Relaxed point defects in Cu2ZnGeTe2S2 (P1)

Each is one defect in a periodic cell, named by the atoms that it adds and removes. Nearby atoms may have rearranged, and its site needn't be the most stable one. Unless it was free, the lattice is the bulk crystal's, which may come from another functional.

Te in place of one Cu atom (Cu11Ge6S12Te13Zn6, charge +2, atomic moments summing to 0.7 μB), loosely relaxed in r2SCAN:
48
Lattice="2.88 -8.4889 -5.6369 2.8847 8.4997 -5.6496 11.3284 0.0032 -0.1005" pbc="T T T"
S 15.71 -1.386 -10.065
S 10.073 -1.427 -9.997
Te 12.866 1.51 -9.887
Te 7.255 1.535 -9.841
Cu 5.395 -2.809 -8.521
Cu 11.112 -2.829 -8.549
Zn 8.878 -0.094 -8.543
Zn 14.541 -0.014 -8.542
Cu 5.469 2.812 -8.507
Te 10.341 3.074 -8.371
Te 12.827 -1.497 -7.209
Te 7.08 -1.421 -7.219
S 4.295 -4.186 -7.1
S 10.046 -4.235 -7.14
Te 12.842 4.09 -7.113
Te 7.107 4.221 -7.149
S 4.397 1.44 -7.038
S 9.901 1.073 -6.728
Cu 8.728 -2.915 -5.888
Ge 5.721 -5.378 -5.803
Ge 11.437 -5.445 -5.743
Cu 2.916 -3.078 -5.662
Ge 5.752 0.194 -5.663
Cu 8.532 2.598 -5.681
Ge 5.734 5.849 -5.661
Ge 11.397 5.866 -5.721
Cu 8.658 8.304 -5.664
Ge 11.542 0.025 -5.555
Cu 2.971 2.474 -5.6
Cu 2.981 8.312 -5.624
S 7.029 -3.818 -4.677
S 12.858 -4.262 -4.376
S 7.144 1.407 -4.291
S 12.849 1.397 -4.303
Te 9.905 4.297 -4.297
Te 9.947 -1.458 -4.164
Te 4.179 -1.31 -4.231
Te 4.201 4.288 -4.237
Zn 11.67 -2.903 -2.899
Cu 8.25 0.021 -2.871
Zn 5.911 2.813 -2.883
Zn 11.577 2.834 -2.948
Zn 5.854 -2.676 -2.831
Cu 2.547 -0.009 -2.738
Te 4.277 1.371 -1.459
Te 9.95 1.372 -1.516
S 7.164 -1.354 -1.427
S 1.444 -1.411 -1.349

Te in place of one Zn atom (Cu12Ge6S12Te13Zn5, charge +2), loosely relaxed in r2SCAN:
48
Lattice="2.88 -8.4889 -5.6369 2.8847 8.4997 -5.6496 11.3284 0.0032 -0.1005" pbc="T T T"
Cu 11.277 -0.017 -11.104
S 10.009 -1.411 -9.875
S 15.765 -1.37 -9.908
Te 7.104 1.432 -9.875
Te 12.821 1.566 -9.786
Cu 11.152 -2.822 -8.492
Zn 8.8 0.03 -8.482
Zn 14.545 0.076 -8.516
Cu 5.42 2.831 -8.518
Cu 11.004 2.87 -8.515
Cu 5.478 -2.852 -8.438
Te 12.84 -1.426 -7.157
Te 7.128 4.242 -7.177
Te 12.681 4.287 -7.178
S 4.309 -4.28 -7.12
S 10.033 -4.229 -7.108
Te 7.125 -1.445 -7.107
S 9.979 1.458 -7.054
S 4.358 1.533 -6.973
Ge 5.629 -5.619 -5.835
Cu 14.206 -3.178 -5.827
Cu 8.582 -3.109 -5.761
Cu 14.148 2.64 -5.753
Ge 11.378 -5.479 -5.734
Ge 5.733 0.212 -5.68
Ge 11.361 0.188 -5.722
Cu 8.492 2.61 -5.714
Ge 5.738 5.903 -5.661
Cu 2.896 8.232 -5.66
Ge 11.44 5.955 -5.569
S 7.164 -4.504 -4.619
S 12.78 -4.242 -4.399
S 12.811 1.387 -4.396
Te 4.18 -1.474 -4.304
Te 9.894 -1.418 -4.265
S 7.128 1.398 -4.3
Te 4.247 4.3 -4.264
Te 9.883 4.31 -4.287
Zn 11.564 2.8 -3.008
Zn 11.605 -2.848 -2.901
Te 6.512 -2.628 -2.86
Cu 2.548 -0.093 -2.921
Cu 8.182 -0.078 -2.854
Zn 5.926 2.851 -2.885
Te 4.236 1.286 -1.593
Te 9.916 1.354 -1.557
S 1.453 -1.397 -1.385
S 7.173 -1.006 -1.004

Te in place of one Zn atom (Cu12Ge6S12Te13Zn5, charge +1, atomic moments summing to 0.7 μB), loosely relaxed in r2SCAN:
48
Lattice="2.88 -8.4889 -5.6369 2.8847 8.4997 -5.6496 11.3284 0.0032 -0.1005" pbc="T T T"
Cu 11.264 -0.061 -11.112
S 9.969 -1.434 -9.881
S 15.761 -1.381 -9.911
Te 7.08 1.45 -9.842
Te 12.828 1.537 -9.801
Cu 11.152 -2.827 -8.514
Zn 8.784 0.022 -8.488
Zn 14.531 0.038 -8.518
Cu 11.018 2.826 -8.532
Cu 5.461 -2.85 -8.416
Cu 5.388 2.831 -8.447
Te 12.842 -1.458 -7.158
Te 7.081 4.276 -7.193
Te 12.667 4.296 -7.195
S 4.296 -4.261 -7.08
S 10.047 -4.243 -7.124
Te 7.111 -1.444 -7.098
S 9.973 1.454 -7.066
S 4.315 1.483 -6.962
Ge 5.622 -5.609 -5.807
Cu 14.207 -3.155 -5.764
Cu 8.609 -3.095 -5.79
Cu 8.465 2.627 -5.759
Cu 14.148 2.654 -5.759
Ge 11.39 -5.487 -5.736
Ge 5.702 0.195 -5.656
Ge 11.392 0.197 -5.749
Ge 5.709 5.842 -5.666
Ge 11.42 5.971 -5.583
Cu 2.888 8.255 -5.642
S 7.214 -4.529 -4.644
S 12.775 -4.264 -4.367
S 12.828 1.383 -4.395
Te 9.929 -1.386 -4.297
S 7.112 1.426 -4.324
Te 9.878 4.297 -4.317
Te 4.247 -1.51 -4.206
Te 4.205 4.294 -4.22
Te 6.724 -2.519 -2.998
Zn 11.581 2.824 -3.006
Zn 11.599 -2.84 -2.901
Cu 2.534 -0.101 -2.894
Cu 8.187 -0.03 -2.903
Zn 5.909 2.842 -2.88
Te 4.217 1.287 -1.573
Te 9.934 1.372 -1.571
S 1.431 -1.403 -1.36
S 7.212 -0.969 -0.997

Cu in place of one S atom (Cu13Ge6S11Te12Zn6, charge +1), loosely relaxed in r2SCAN:
48
Lattice="2.88 -8.4889 -5.6369 2.8847 8.4997 -5.6496 11.3284 0.0032 -0.1005" pbc="T T T"
S 10.005 -1.421 -9.97
S 15.648 -1.348 -9.992
Te 7.158 1.531 -9.932
Te 12.684 1.522 -9.916
Zn 8.78 0.039 -8.58
Cu 5.342 -2.834 -8.498
Cu 11.101 -2.822 -8.541
Zn 14.413 0.047 -8.524
Cu 5.437 2.806 -8.496
Cu 11.171 2.788 -8.324
Te 12.775 -1.474 -7.153
Te 7.068 -1.441 -7.198
Te 7.125 4.187 -7.166
S 10.017 -4.281 -7.15
S 9.944 1.421 -7.054
Te 12.779 4.254 -7.143
S 4.35 -4.214 -7.008
S 4.329 1.449 -7.021
Cu 8.862 -2.775 -6.044
Ge 11.386 -5.47 -5.716
Ge 5.716 0.183 -5.658
Ge 11.361 0.172 -5.717
Cu 8.524 2.593 -5.688
Ge 5.732 5.834 -5.69
Ge 11.361 5.9 -5.675
Cu 8.511 8.28 -5.714
Ge 5.864 -5.326 -5.604
Cu 2.923 -3.076 -5.623
Cu 2.883 2.554 -5.61
Cu 2.895 8.252 -5.645
S 12.791 -4.254 -4.369
Cu 7.526 -4.123 -4.406
S 12.783 1.375 -4.352
S 7.13 1.408 -4.319
Te 9.906 4.272 -4.264
Te 4.326 -1.445 -4.158
Te 9.858 -1.375 -4.212
Te 4.21 4.3 -4.22
Zn 11.614 -2.838 -2.922
Cu 2.543 -0.075 -2.857
Zn 5.865 2.763 -2.896
Zn 11.631 2.843 -2.897
Zn 6.079 -2.9 -2.805
Cu 8.187 0.038 -2.838
Te 4.176 1.355 -1.504
Te 9.906 1.375 -1.526
S 1.438 -1.398 -1.373
S 7.115 -1.35 -1.382

Cu in place of one S atom (Cu13Ge6S11Te12Zn6, charge -1), relaxed in r2SCAN:
48
Lattice="2.88 -8.4889 -5.6369 2.8847 8.4997 -5.6496 11.3284 0.0032 -0.1005" pbc="T T T"
Te 12.82 1.284 -10.001
S 9.951 -1.515 -9.924
Te 7.112 1.411 -9.86
S 15.884 -1.543 -9.802
Zn 14.613 -0.065 -8.56
Cu 11.082 2.775 -8.607
Cu 11.125 -2.929 -8.543
Zn 8.756 -0.068 -8.491
Cu 5.576 2.924 -8.445
Cu 5.533 -3.026 -8.321
Te 7.31 4.516 -7.322
Te 12.789 -1.485 -7.225
Te 12.717 4.18 -7.166
S 10.012 -4.271 -7.073
S 10.001 1.396 -7.142
S 4.36 1.505 -7.102
S 4.267 -4.352 -7.002
Te 7.153 -1.522 -7.047
Cu 8.585 2.721 -5.904
Cu 14.165 -3.138 -5.786
Ge 11.337 0.123 -5.76
Cu 14.174 2.538 -5.789
Ge 11.404 -5.519 -5.721
Ge 5.673 0.198 -5.742
Ge 5.713 5.756 -5.719
Ge 11.41 6.088 -5.682
Cu 8.255 8.258 -5.696
Ge 5.73 -5.521 -5.645
Cu 8.549 -3.237 -5.646
Cu 2.915 8.147 -5.571
S 7.111 1.551 -4.552
S 12.769 1.318 -4.409
S 7.064 -4.329 -4.316
S 12.796 -4.277 -4.346
Te 4.284 -1.463 -4.272
Te 9.943 4.251 -4.313
Te 9.869 -1.445 -4.247
Te 4.241 4.189 -4.243
Cu 8.095 0.072 -3.183
Zn 11.565 2.747 -2.996
Cu 2.53 -0.142 -2.925
Zn 5.982 2.786 -2.901
Zn 11.56 -2.919 -2.846
Zn 6.099 -1.371 -2.321
Te 4.154 1.367 -1.584
Te 9.804 1.173 -1.528
S 1.44 -1.44 -1.37
Cu 7.67 -0.342 -0.834

Cu in place of one S atom (Cu13Ge6S11Te12Zn6, charge -3), loosely relaxed in r2SCAN:
48
Lattice="2.88 -8.4889 -5.6369 2.8847 8.4997 -5.6496 11.3284 0.0032 -0.1005" pbc="T T T"
Cu 11.423 -0.255 -10.68
S 15.729 -1.392 -9.957
Te 7.178 1.518 -9.979
S 9.899 -1.556 -9.746
Te 12.832 1.544 -9.647
Cu 11.145 -2.977 -8.465
Zn 14.643 0.027 -8.532
Zn 8.69 0.054 -8.484
Cu 5.567 2.895 -8.464
Cu 5.374 -2.871 -8.423
Cu 11.082 2.982 -8.351
Te 12.827 -1.452 -7.26
Te 7.232 4.494 -7.319
S 4.082 -4.197 -7.118
Te 7.074 -1.46 -7.078
S 10.002 1.446 -7.093
S 9.992 -4.282 -7.022
S 4.349 1.572 -7.033
Te 12.683 4.382 -6.959
Ge 5.894 -5.484 -6.009
Cu 8.499 2.723 -5.917
Cu 14.036 -3.145 -5.774
Ge 11.469 0.188 -5.754
Ge 11.356 -5.563 -5.686
Cu 8.557 -3.119 -5.654
Ge 5.612 0.207 -5.686
Ge 5.725 5.763 -5.652
Ge 11.091 6.235 -5.681
Cu 2.865 2.619 -5.575
Cu 2.893 8.276 -5.648
S 7.126 1.519 -4.549
S 7.159 -4.28 -4.276
S 12.733 -4.297 -4.332
Te 4.228 -1.576 -4.336
Te 9.986 -1.376 -4.302
S 12.88 1.351 -4.274
Te 9.852 4.231 -4.337
Te 4.253 4.214 -4.094
Zn 6.743 -2.168 -3.396
Cu 8.111 -0.069 -3.245
Zn 11.501 2.777 -2.966
Zn 11.542 -2.888 -2.795
Cu 2.73 -0.131 -2.836
Zn 6 2.674 -2.82
Te 9.74 1.215 -1.607
Te 4.778 0.805 -1.489
Cu 6.858 -0.895 -1.389
S 1.479 -1.414 -1.327

Cu in place of one Te atom (Cu13Ge6S12Te11Zn6, charge -1), relaxed in r2SCAN:
48
Lattice="2.88 -8.4889 -5.6369 2.8847 8.4997 -5.6496 11.3284 0.0032 -0.1005" pbc="T T T"
S 15.629 -1.465 -9.969
Te 12.806 1.466 -9.924
S 9.976 -1.15 -9.811
Cu 7.391 2.195 -9.304
Cu 11.103 2.864 -8.582
Cu 5.517 -2.856 -8.502
Cu 11.065 -2.662 -8.509
Zn 14.457 -0.002 -8.542
Zn 8.774 0.305 -8.467
Cu 5.12 2.942 -8.316
Te 7.299 3.75 -7.329
Te 7.138 -1.335 -7.221
Te 12.801 4.222 -7.2
S 10.038 -4.167 -7.117
Te 12.843 -1.474 -7.112
S 4.445 -4.234 -7.038
S 4.31 1.381 -6.959
S 10.128 1.512 -6.982
Cu 14.003 7.97 -5.892
Cu 8.583 -2.991 -5.786
Ge 5.983 5.964 -5.814
Ge 11.371 -5.428 -5.722
Ge 11.479 0.214 -5.676
Ge 11.356 5.813 -5.724
Cu 8.54 8.248 -5.713
Cu 3.012 -3.124 -5.647
Ge 5.76 0.158 -5.6
Cu 2.933 2.654 -5.634
Ge 5.642 -5.625 -5.548
Cu 8.642 2.473 -5.526
S 7.213 -4.237 -4.448
S 12.824 -4.225 -4.369
Te 9.915 -1.351 -4.285
S 12.839 1.485 -4.344
Te 4.346 4.385 -4.322
S 7.156 1.377 -4.215
Te 9.856 4.329 -4.204
Te 4.272 -1.429 -4.149
Zn 5.99 -2.996 -2.893
Zn 11.629 -2.755 -2.89
Zn 5.895 2.9 -2.888
Zn 11.636 2.9 -2.891
Cu 8.272 -0.021 -2.776
Cu 2.581 0.062 -2.842
Te 4.274 1.407 -1.486
S 7.09 -1.446 -1.422
S 1.434 -1.272 -1.41
Te 9.985 1.412 -1.444

Cu in place of one Te atom (Cu13Ge6S12Te11Zn6, charge -3), relaxed in r2SCAN:
48
Lattice="2.88 -8.4889 -5.6369 2.8847 8.4997 -5.6496 11.3284 0.0032 -0.1005" pbc="T T T"
Cu 6.104 0.049 -10.967
S 15.722 -1.36 -10.045
S 9.927 -1.241 -9.857
Te 12.803 1.461 -9.892
Cu 7.003 1.939 -9.68
Zn 7.932 -0.177 -9.326
Zn 14.498 -0.033 -8.564
Cu 5.465 -2.786 -8.525
Cu 11.068 -2.697 -8.527
Cu 11.094 2.826 -8.493
Cu 5.051 2.879 -8.327
Te 7.396 3.503 -7.664
Te 12.811 4.238 -7.166
S 4.366 -4.187 -7.124
S 10.055 -4.199 -7.127
Te 7.155 -1.455 -7.117
Te 12.838 -1.479 -7.132
S 10.074 1.382 -7.066
S 4.263 1.366 -6.913
Ge 6.054 5.877 -5.961
Ge 11.375 -5.444 -5.712
Cu 8.681 -3.026 -5.742
Ge 11.444 0.255 -5.73
Cu 8.611 2.404 -5.658
Ge 11.393 5.86 -5.685
Cu 8.499 8.268 -5.694
Cu 2.98 -3.128 -5.64
Ge 5.775 0.137 -5.605
Cu 2.922 2.672 -5.564
Ge 5.595 -5.509 -5.502
S 7.312 -4.217 -4.399
S 12.781 -4.211 -4.337
Te 9.942 -1.324 -4.274
S 12.818 1.463 -4.326
Te 9.788 4.3 -4.303
Te 4.373 4.403 -4.318
S 7.184 1.378 -4.211
Te 4.279 -1.437 -4.131
Zn 6.019 -3.014 -2.892
Zn 5.875 2.866 -2.892
Zn 11.556 2.895 -2.923
Zn 11.62 -2.69 -2.83
Cu 2.576 0.026 -2.808
Cu 8.298 -0.008 -2.735
Te 4.245 1.439 -1.463
S 7.077 -1.441 -1.405
Te 10.041 1.369 -1.364
S 1.411 -1.247 -1.33

Cu in place of one Te atom (Cu13Ge6S12Te11Zn6, charge -2, atomic moments summing to 0.7 μB), loosely relaxed in r2SCAN:
48
Lattice="2.88 -8.4889 -5.6369 2.8847 8.4997 -5.6496 11.3284 0.0032 -0.1005" pbc="T T T"
Cu 6.103 0.023 -10.975
S 15.724 -1.361 -10.033
S 9.928 -1.274 -9.891
Te 12.809 1.457 -9.893
Cu 6.989 1.973 -9.665
Zn 7.976 -0.148 -9.317
Zn 14.496 -0.036 -8.553
Cu 5.49 -2.794 -8.53
Cu 11.068 -2.71 -8.534
Cu 11.098 2.816 -8.503
Cu 5.033 2.878 -8.339
Te 7.342 3.593 -7.587
Te 12.806 4.226 -7.171
S 4.388 -4.182 -7.116
S 10.054 -4.195 -7.113
Te 12.816 -1.471 -7.139
Te 7.169 -1.442 -7.125
S 10.063 1.38 -7.073
S 4.281 1.36 -6.91
Ge 5.988 5.847 -5.925
Ge 11.379 -5.449 -5.711
Cu 2.981 -3.107 -5.659
Cu 8.653 -3.037 -5.724
Ge 11.428 0.254 -5.728
Cu 8.617 2.414 -5.663
Ge 11.407 5.861 -5.694
Cu 8.505 8.264 -5.707
Ge 5.791 0.144 -5.599
Cu 2.906 2.649 -5.584
Ge 5.599 -5.526 -5.529
S 7.282 -4.237 -4.386
S 12.791 -4.204 -4.353
Te 9.936 -1.332 -4.263
S 12.814 1.454 -4.327
Te 9.811 4.313 -4.3
Te 4.356 4.374 -4.321
S 7.191 1.393 -4.21
Te 4.284 -1.43 -4.14
Zn 6.02 -2.988 -2.888
Zn 5.888 2.874 -2.882
Zn 11.57 2.901 -2.924
Zn 11.613 -2.712 -2.836
Cu 2.58 0.023 -2.812
Cu 8.303 -0.004 -2.741
Te 4.248 1.433 -1.471
S 7.095 -1.434 -1.403
Te 10.057 1.371 -1.362
S 1.422 -1.259 -1.333

Cu in place of one Ge atom (Cu13Ge5S12Te12Zn6, charge -3), loosely relaxed in r2SCAN:
48
Lattice="2.88 -8.4889 -5.6369 2.8847 8.4997 -5.6496 11.3284 0.0032 -0.1005" pbc="T T T"
S 15.692 -1.362 -10.052
S 10.019 -1.388 -9.926
Te 7.163 1.54 -9.934
Te 12.792 1.46 -9.892
Zn 14.513 0.022 -8.557
Zn 8.696 0.062 -8.555
Cu 5.382 -2.799 -8.512
Cu 11.108 -2.819 -8.519
Cu 5.448 2.768 -8.507
Cu 11.11 2.837 -8.489
Te 12.794 -1.435 -7.164
Te 7.108 4.221 -7.19
S 4.343 -4.197 -7.079
S 10.012 -4.214 -7.069
Te 7.13 -1.5 -7.117
S 9.992 1.449 -7.086
Te 12.838 4.2 -7.143
S 4.351 1.441 -6.991
Ge 11.391 -5.467 -5.712
Cu 5.735 -5.284 -5.658
Cu 2.915 -3.144 -5.689
Ge 5.733 0.144 -5.663
Ge 11.393 0.233 -5.714
Cu 8.524 2.588 -5.74
Ge 5.751 5.861 -5.668
Ge 11.398 5.865 -5.722
Cu 8.507 8.278 -5.733
Cu 8.546 -3.134 -5.641
Cu 2.934 2.582 -5.591
Cu 2.958 8.295 -5.635
S 12.808 -4.248 -4.355
Te 9.919 -1.377 -4.269
S 7.144 1.402 -4.336
S 12.818 1.415 -4.329
Te 9.875 4.275 -4.305
S 7.171 -4.253 -4.248
Te 4.252 -1.431 -4.219
Te 4.285 4.296 -4.169
Zn 6.049 -2.842 -2.896
Zn 11.624 -2.816 -2.895
Cu 8.222 -0.003 -2.88
Zn 11.646 2.917 -2.898
Cu 2.651 0.021 -2.815
Zn 5.91 2.724 -2.789
Te 9.914 1.391 -1.559
S 1.482 -1.368 -1.389
S 7.122 -1.358 -1.395
Te 4.207 1.452 -1.403

Cu in place of one Ge atom (Cu13Ge5S12Te12Zn6, charge -2, atomic moments summing to 0.8 μB), loosely relaxed in r2SCAN:
48
Lattice="2.88 -8.4889 -5.6369 2.8847 8.4997 -5.6496 11.3284 0.0032 -0.1005" pbc="T T T"
S 15.684 -1.379 -10.046
S 10.02 -1.382 -9.94
Te 7.152 1.529 -9.92
Te 12.796 1.474 -9.888
Zn 14.507 0.013 -8.559
Cu 5.389 -2.806 -8.513
Cu 11.105 -2.82 -8.53
Zn 8.712 0.061 -8.548
Cu 5.436 2.778 -8.496
Cu 11.124 2.854 -8.481
Te 12.798 -1.454 -7.176
Te 7.113 4.205 -7.18
S 4.352 -4.212 -7.09
S 10.014 -4.212 -7.067
Te 7.131 -1.495 -7.122
S 10.01 1.447 -7.086
Te 12.832 4.221 -7.13
S 4.34 1.438 -6.996
Ge 11.401 -5.468 -5.722
Cu 2.941 -3.132 -5.684
Cu 8.554 -3.119 -5.65
Ge 5.738 0.157 -5.673
Ge 11.392 0.212 -5.713
Cu 8.54 2.575 -5.729
Ge 5.756 5.854 -5.672
Ge 11.382 5.869 -5.721
Cu 8.515 8.297 -5.729
Cu 5.722 -5.284 -5.639
Cu 2.931 2.583 -5.595
Cu 2.942 8.295 -5.626
S 12.811 -4.244 -4.363
S 7.187 -4.255 -4.264
Te 9.922 -1.377 -4.258
S 7.132 1.411 -4.329
S 12.814 1.407 -4.346
Te 9.883 4.275 -4.3
Te 4.268 -1.414 -4.194
Te 4.283 4.303 -4.18
Zn 6.043 -2.867 -2.879
Zn 11.628 -2.814 -2.891
Cu 8.219 0 -2.885
Zn 11.639 2.899 -2.912
Cu 2.631 0.016 -2.814
Zn 5.908 2.745 -2.797
Te 9.911 1.385 -1.564
S 1.479 -1.369 -1.372
S 7.111 -1.356 -1.408
Te 4.176 1.457 -1.423

Zn in place of one S atom (Cu12Ge6S11Te12Zn7, charge +2), loosely relaxed in r2SCAN:
48
Lattice="2.88 -8.4889 -5.6369 2.8847 8.4997 -5.6496 11.3284 0.0032 -0.1005" pbc="T T T"
S 9.977 -1.402 -9.983
S 15.638 -1.326 -9.999
Te 7.116 1.538 -9.954
Te 12.661 1.544 -9.925
Zn 8.759 0.06 -8.595
Cu 5.322 -2.807 -8.511
Cu 11.065 -2.798 -8.542
Zn 14.404 0.061 -8.531
Cu 5.415 2.83 -8.514
Cu 11.211 2.824 -8.309
S 9.995 -4.268 -7.16
Te 12.756 -1.455 -7.177
Te 7.05 -1.429 -7.201
Te 7.091 4.2 -7.162
S 4.293 -4.2 -7.074
S 9.93 1.454 -7.084
Te 12.814 4.282 -7.116
S 4.323 1.468 -7.036
Cu 8.856 -2.752 -6.054
Cu 14.21 -3.082 -5.762
Cu 14.208 8.26 -5.757
Ge 11.367 -5.454 -5.73
Ge 5.769 -5.396 -5.738
Ge 5.713 0.21 -5.673
Ge 11.358 0.205 -5.746
Cu 8.507 2.602 -5.71
Ge 5.694 5.855 -5.69
Ge 11.356 5.908 -5.668
Cu 8.497 8.299 -5.703
Cu 2.895 2.564 -5.609
S 12.769 -4.236 -4.382
S 12.777 1.397 -4.372
Zn 7.51 -4.022 -4.342
S 7.126 1.428 -4.327
Te 9.856 4.297 -4.286
Te 4.293 -1.437 -4.21
Te 9.846 -1.331 -4.235
Te 4.189 4.318 -4.218
Zn 11.589 -2.807 -2.952
Zn 11.578 2.853 -2.957
Cu 2.522 -0.085 -2.892
Cu 8.192 0.066 -2.852
Zn 5.854 2.784 -2.919
Zn 5.96 -2.754 -2.679
Te 4.184 1.317 -1.557
Te 9.904 1.393 -1.531
S 1.418 -1.371 -1.389
S 7.138 -1.284 -1.356

Zn in place of one S atom (Cu12Ge6S11Te12Zn7, charge -2), relaxed in r2SCAN:
48
Lattice="2.88 -8.4889 -5.6369 2.8847 8.4997 -5.6496 11.3284 0.0032 -0.1005" pbc="T T T"
Cu 11.433 -0.094 -11.195
Te 7.135 1.607 -10.085
S 9.976 -1.37 -9.965
S 15.607 -1.234 -9.98
Te 12.601 1.745 -9.79
Zn 8.741 0.163 -8.677
Cu 11.175 -2.73 -8.572
Cu 5.424 2.779 -8.562
Cu 5.294 -2.759 -8.531
Zn 14.286 0.101 -8.494
Cu 10.757 3.3 -8.174
S 10.122 -4.333 -7.304
Te 7.064 -1.389 -7.303
S 9.878 1.495 -7.187
Te 7.013 4.232 -7.153
S 4.201 -4.157 -7.138
Te 12.703 -1.357 -7.053
S 4.362 1.421 -7.041
Te 12.842 4.204 -7.001
Cu 8.816 -2.897 -6.292
Ge 11.371 -5.518 -5.764
Ge 5.833 -5.199 -5.815
Cu 14.188 8.295 -5.822
Cu 14.192 -3.025 -5.74
Ge 5.687 0.091 -5.653
Cu 8.466 2.569 -5.746
Ge 5.677 5.885 -5.682
Cu 3.061 2.572 -5.601
Ge 11.412 5.924 -5.646
Ge 11.247 0.339 -5.466
Zn 7.517 -3.878 -4.483
S 12.752 -4.264 -4.415
S 7.108 1.359 -4.36
Te 9.593 -1.677 -4.3
Te 9.898 4.266 -4.329
S 13.064 1.464 -4.248
Te 4.228 4.347 -4.166
Te 4.442 -1.63 -4.114
Zn 11.663 2.807 -3.005
Zn 11.484 -2.885 -2.945
Cu 2.664 -0.153 -2.85
Cu 8.109 -0.097 -2.887
Zn 5.868 2.723 -2.93
Zn 6.302 -3.151 -2.521
Te 9.859 1.327 -1.656
Te 4.243 1.34 -1.494
S 1.394 -1.408 -1.435
S 7.083 -1.316 -1.24

Zn in place of one S atom (Cu12Ge6S11Te12Zn7, charge -4), loosely relaxed in r2SCAN:
48
Lattice="2.88 -8.4889 -5.6369 2.8847 8.4997 -5.6496 11.3284 0.0032 -0.1005" pbc="T T T"
Cu 11.51 -0.075 -11.277
S 10.007 -1.275 -9.994
S 15.585 -1.21 -9.966
Te 7.208 1.644 -10.008
Te 12.632 1.791 -9.884
Cu 11.09 -2.694 -8.607
Zn 8.825 0.2 -8.617
Cu 5.235 -2.783 -8.528
Zn 14.187 0.131 -8.53
Cu 5.624 2.745 -8.295
Cu 10.823 3.093 -8.231
S 9.872 -4.351 -7.661
Te 7.046 -1.382 -7.37
S 4.234 -4.201 -7.088
Te 12.719 -1.442 -7.04
S 4.382 1.345 -7.028
S 9.947 1.415 -7.012
Te 12.799 4.164 -7.046
Te 7.188 4.223 -6.909
Cu 8.722 -2.972 -6.427
Ge 5.924 -5.214 -5.808
Ge 11.485 -5.062 -5.833
Cu 14.2 8.361 -5.761
Ge 5.706 0.016 -5.654
Cu 3 2.514 -5.709
Cu 2.886 -3.082 -5.564
Ge 5.689 5.916 -5.643
Ge 11.438 5.881 -5.617
Cu 8.597 2.511 -5.548
Ge 11.281 0.179 -5.363
Zn 7.632 -3.963 -4.459
Te 9.518 -1.904 -4.33
S 7.103 1.265 -4.347
S 13.056 1.459 -4.301
Te 4.074 4.37 -4.306
Te 9.97 4.279 -4.195
Te 4.476 -1.647 -4.092
S 13.069 -4.157 -3.981
Zn 5.698 2.693 -3.15
Zn 11.556 -2.897 -2.877
Cu 2.62 -0.164 -2.866
Cu 8.184 -0.177 -2.906
Zn 11.672 2.702 -2.914
Zn 6.367 -3.284 -2.517
Te 4.234 1.308 -1.551
Te 9.856 1.303 -1.639
S 1.387 -1.358 -1.377
S 7.124 -1.395 -1.26

Zn in place of one S atom (Cu12Ge6S11Te12Zn7, charge +1, atomic moments summing to 0.7 μB), loosely relaxed in r2SCAN:
48
Lattice="2.88 -8.4889 -5.6369 2.8847 8.4997 -5.6496 11.3284 0.0032 -0.1005" pbc="T T T"
S 9.974 -1.402 -9.967
S 15.63 -1.318 -9.992
Te 7.125 1.539 -9.957
Te 12.652 1.57 -9.912
Zn 8.754 0.067 -8.589
Cu 5.33 -2.802 -8.518
Cu 11.069 -2.804 -8.54
Zn 14.391 0.081 -8.544
Cu 5.416 2.816 -8.52
Cu 11.203 2.865 -8.293
S 9.998 -4.27 -7.155
Te 7.06 -1.441 -7.192
Te 12.757 -1.448 -7.183
Te 7.093 4.217 -7.182
S 4.256 -4.212 -7.122
S 9.94 1.461 -7.084
Te 12.837 4.294 -7.092
S 4.322 1.463 -7.032
Cu 8.866 -2.756 -6.03
Ge 5.776 -5.354 -5.765
Cu 14.2 -3.093 -5.781
Cu 14.209 8.268 -5.754
Ge 11.371 -5.456 -5.728
Ge 5.695 0.184 -5.67
Ge 11.365 0.209 -5.744
Cu 8.488 2.599 -5.726
Ge 5.703 5.854 -5.688
Ge 11.357 5.918 -5.667
Cu 8.474 8.31 -5.683
Cu 2.911 2.575 -5.601
S 12.77 -4.237 -4.381
S 12.791 1.388 -4.38
Zn 7.445 -4.011 -4.338
S 7.111 1.415 -4.34
Te 9.848 4.293 -4.302
Te 4.299 -1.487 -4.214
Te 9.875 -1.327 -4.226
Te 4.213 4.322 -4.199
Zn 11.562 2.833 -2.977
Zn 11.607 -2.806 -2.933
Cu 2.536 -0.104 -2.91
Cu 8.17 0.05 -2.864
Zn 5.856 2.768 -2.905
Zn 6.034 -2.772 -2.683
Te 4.173 1.313 -1.567
Te 9.887 1.385 -1.542
S 1.43 -1.372 -1.378
S 7.127 -1.264 -1.324

Zn in place of one Te atom (Cu12Ge6S12Te11Zn7, charge +2), relaxed in r2SCAN:
48
Lattice="2.88 -8.4889 -5.6369 2.8847 8.4997 -5.6496 11.3284 0.0032 -0.1005" pbc="T T T"
S 15.667 -1.42 -10.059
S 10.012 -1.387 -9.964
Te 7.145 1.466 -9.863
Te 12.818 1.51 -9.843
Zn 14.519 -0.038 -8.555
Cu 5.425 -2.788 -8.476
Cu 11.025 -2.787 -8.491
Zn 8.848 0.066 -8.478
Cu 5.469 2.847 -8.522
Cu 11.085 2.768 -8.517
Te 12.783 -1.456 -7.177
Zn 12.907 4.063 -7.179
S 9.955 -4.227 -7.102
Te 7.147 -1.439 -7.137
S 4.373 1.444 -7.082
Te 7.129 4.218 -7.15
S 4.383 -4.187 -6.995
S 10.044 1.501 -7.003
Ge 11.368 -5.462 -5.759
Ge 11.443 5.791 -5.824
Ge 5.762 -5.471 -5.652
Cu 8.558 -3.074 -5.696
Ge 5.749 0.196 -5.68
Ge 11.414 0.172 -5.67
Ge 5.74 5.87 -5.698
Cu 8.591 8.288 -5.67
Cu 2.896 -3.077 -5.648
Cu 2.971 2.461 -5.647
Cu 8.585 2.661 -5.646
Cu 2.893 8.253 -5.643
S 12.792 -4.267 -4.389
S 12.796 1.502 -4.38
S 7.146 1.427 -4.334
Te 4.146 4.311 -4.314
Te 9.907 4.358 -4.261
S 7.194 -4.224 -4.249
Te 4.238 -1.355 -4.226
Te 9.872 -1.394 -4.212
Zn 11.69 -2.801 -2.972
Cu 2.542 0.018 -2.865
Cu 8.185 0.032 -2.869
Zn 5.882 2.825 -2.929
Zn 11.575 2.911 -2.883
Zn 5.944 -2.784 -2.843
Te 4.254 1.346 -1.495
Te 9.912 1.38 -1.541
S 1.437 -1.373 -1.388
S 7.125 -1.345 -1.41
